Relaxed structures: Pm-3m VRh3(110) on Fm-3m CeO2(110)

1 cell of VRh3(110) on 1 of CeO2(110), with [001] along [1-10]; the film is strained by +1.7% and +1.7% in the plane and −0.8% along its normal. The learned potential PET-MAD placed the film on the substrate, for up to three pairs of terminations. DFT then relaxed up to 6 Å on each side of the interface, with the rest of the substrate held and the rest of the film rigid, and the same atoms of each slab alone.

The interface (10 Ce, 20 O, 15 Rh and 5 V atoms), relaxed in r2SCAN+rVV10:
50
Lattice="3.8341 0 0 0 5.4222 0 0 0 44.8" pbc="T T F"
O 0 1.415 6.941
O 3.826 3.987 6.945
Ce 1.918 2.706 7.069
Ce 0.001 5.419 8.704
O 1.92 1.36 8.816
O 1.917 4.057 8.816
O 0.001 1.354 10.732
O 3.833 4.06 10.731
Ce 1.918 2.711 10.776
Ce 0 0 12.64
O 1.917 1.355 12.64
O 1.917 4.067 12.64
O 0 1.355 14.557
Ce 1.917 2.711 14.557
O 0 4.067 14.557
Ce 0 0 16.474
O 1.917 1.355 16.474
O 1.917 4.067 16.474
O 0 1.355 18.391
Ce 1.917 2.711 18.391
O 0 4.067 18.391
Ce 0 0.005 20.285
O 1.917 1.352 20.32
O 1.917 4.059 20.351
O 0 1.398 22.202
Ce 1.917 2.697 22.222
O 0 4.099 22.345
Ce 0 0.092 24.073
O 1.917 1.265 24.07
O 1.917 3.979 24.486
V 1.915 3.711 26.227
Rh 1.915 1.186 26.274
Rh 3.832 5.152 27.341
Rh 3.832 2.534 27.391
V 1.915 1.102 28.714
Rh 1.915 3.873 28.808
Rh 3.832 2.501 30.072
Rh 3.832 5.217 30.056
Rh 1.915 1.135 31.386
V 1.915 3.846 31.386
Rh 3.832 2.491 32.708
Rh 3.832 5.202 32.708
Rh 1.915 3.846 33.994
V 1.92 1.138 34.05
Rh 3.83 2.481 35.317
Rh 3.831 5.209 35.319
Rh 1.915 1.135 36.605
V 1.921 3.85 36.728
Rh 0.002 2.546 37.869
Rh 3.833 5.14 37.87

The strained slab of Pm-3m VRh3(110) alone (15 Rh and 5 V atoms), relaxed in r2SCAN+rVV10:
20
Lattice="3.8341 0 0 0 5.4222 0 0 0 25.6" pbc="T T F"
Rh 1.909 1.127 6.99
V 1.91 3.839 7.125
Rh 3.826 2.508 8.06
Rh 3.826 5.169 8.06
V 1.911 1.129 9.478
Rh 1.909 3.838 9.473
Rh 3.826 2.481 10.792
Rh 3.826 5.196 10.792
Rh 1.91 1.128 12.121
V 1.91 3.839 12.121
Rh 3.827 2.483 13.444
Rh 3.827 5.194 13.444
Rh 1.91 3.838 14.73
V 1.915 1.131 14.785
Rh 3.825 2.474 16.052
Rh 3.826 5.202 16.054
Rh 1.91 1.128 17.34
V 1.917 3.842 17.463
Rh 3.831 2.539 18.604
Rh 3.828 5.133 18.605

The interface (10 Ce, 20 O, 15 Rh and 5 V atoms), relaxed in r2SCAN+rVV10:
50
Lattice="3.8341 0 0 0 5.4222 0 0 0 44.8" pbc="T T F"
O 0 1.415 6.95
O 3.826 3.987 6.954
Ce 1.918 2.706 7.078
Ce 0.001 5.419 8.714
O 1.92 1.36 8.825
O 1.917 4.057 8.825
O 0.001 1.354 10.742
O 3.833 4.06 10.741
Ce 1.918 2.711 10.786
Ce 0 0 12.65
O 1.917 1.355 12.65
O 1.917 4.067 12.65
O 0 1.355 14.567
Ce 1.917 2.711 14.567
O 0 4.067 14.567
Ce 0 0 16.484
O 1.917 1.355 16.484
O 1.917 4.067 16.484
O 0 1.355 18.401
Ce 1.917 2.711 18.401
O 0 4.067 18.401
Ce 0 0.001 20.293
O 1.917 1.357 20.323
O 1.917 4.068 20.323
O 0 1.351 22.244
O 0 4.074 22.244
Ce 1.917 2.713 22.259
Ce 0 0.003 24.054
O 1.917 1.347 24.169
O 1.917 4.084 24.168
Rh 1.925 1.423 26.214
Rh 1.925 4.018 26.214
Rh 0.007 0.009 27.531
V 0.001 2.719 27.47
Rh 1.924 1.369 28.808
Rh 1.924 4.073 28.808
V 0.005 0.009 30.083
Rh 0.007 2.721 30.136
Rh 1.923 1.365 31.443
Rh 1.923 4.076 31.443
Rh 0.006 0.009 32.765
V 0.006 2.72 32.765
Rh 1.924 1.355 34.089
Rh 1.924 4.084 34.087
V 0.005 0.012 35.405
Rh 0.007 2.72 35.376
Rh 1.925 1.387 36.793
Rh 1.923 4.051 36.792
V 0.006 2.72 37.754
Rh 0.007 0.005 37.891

The strained slab of Pm-3m VRh3(110) alone (15 Rh and 5 V atoms), relaxed in r2SCAN+rVV10:
20
Lattice="3.8341 0 0 0 5.4222 0 0 0 25.6" pbc="T T F"
Rh 1.926 1.434 6.982
Rh 1.926 4.027 6.981
V 0.01 2.731 8.156
Rh 0.008 0.019 8.265
Rh 1.925 1.368 9.542
Rh 1.925 4.093 9.542
V 0.009 0.019 10.826
Rh 0.008 2.73 10.863
Rh 1.925 1.375 12.156
Rh 1.925 4.086 12.156
Rh 0.008 0.019 13.478
V 0.008 2.731 13.478
Rh 1.925 1.365 14.802
Rh 1.925 4.094 14.8
V 0.007 0.022 16.118
Rh 0.008 2.73 16.089
Rh 1.926 1.397 17.506
Rh 1.925 4.061 17.505
V 0.008 2.73 18.466
Rh 0.008 0.015 18.604

The interface (10 Ce, 20 O, 15 Rh and 5 V atoms), relaxed in r2SCAN+rVV10:
50
Lattice="3.8341 0 0 0 5.4222 0 0 0 44.8" pbc="T T F"
O 0 1.415 6.672
O 3.826 3.987 6.676
Ce 1.918 2.706 6.8
Ce 0.001 5.419 8.436
O 1.92 1.36 8.547
O 1.917 4.057 8.547
O 0.001 1.354 10.463
Ce 1.918 2.711 10.507
O 3.833 4.06 10.462
Ce 0 0 12.371
O 1.917 1.355 12.371
O 1.917 4.067 12.371
O 0 1.355 14.288
Ce 1.917 2.711 14.288
O 0 4.067 14.288
Ce 0 0 16.205
O 1.917 1.355 16.205
O 1.917 4.067 16.205
O 0 1.355 18.122
Ce 1.917 2.711 18.122
O 0 4.067 18.122
O 1.917 1.328 20.049
Ce 0 5.398 20.037
O 1.917 4.039 20.053
Ce 1.917 2.655 21.946
O 0 1.294 21.988
O 0 4.03 21.989
O 1.917 1.257 23.874
O 1.917 3.971 23.895
Ce 0 5.338 23.874
Rh 1.917 2.601 25.386
Rh 3.833 5.163 26.572
V 0 2.476 26.758
Rh 1.916 1.124 27.76
Rh 1.916 3.836 27.829
Rh 3.833 2.434 29.193
V 3.834 5.16 29.175
Rh 1.917 1.065 30.474
Rh 1.916 3.779 30.481
V 3.834 2.428 31.804
Rh 3.834 5.139 31.804
Rh 1.916 1.062 33.129
Rh 1.916 3.774 33.091
Rh 3.833 2.428 34.388
V 0.002 5.157 34.487
Rh 1.915 3.838 35.691
Rh 1.916 1.075 35.819
V 0 2.417 36.882
Rh 3.833 5.062 37.016
Rh 1.926 2.989 38.127

The strained slab of Pm-3m VRh3(110) alone (15 Rh and 5 V atoms), relaxed in r2SCAN+rVV10:
20
Lattice="3.8341 0 0 0 5.4222 0 0 0 25.92" pbc="T T F"
Rh 1.917 2.664 6.634
Rh 3.833 4.895 7.734
V 0 2.275 7.891
Rh 1.916 0.909 8.948
Rh 1.916 3.661 9.045
V 3.834 4.97 10.273
Rh 3.833 2.242 10.353
Rh 1.916 0.892 11.642
Rh 1.916 3.603 11.649
V 3.833 2.246 12.964
Rh 3.833 4.957 12.964
Rh 1.915 0.88 14.289
Rh 1.916 3.591 14.251
Rh 3.833 2.245 15.548
V 0.001 4.975 15.647
Rh 1.915 3.656 16.852
Rh 1.916 0.892 16.98
V 0 2.234 18.042
Rh 3.833 4.879 18.176
Rh 1.925 2.807 19.287
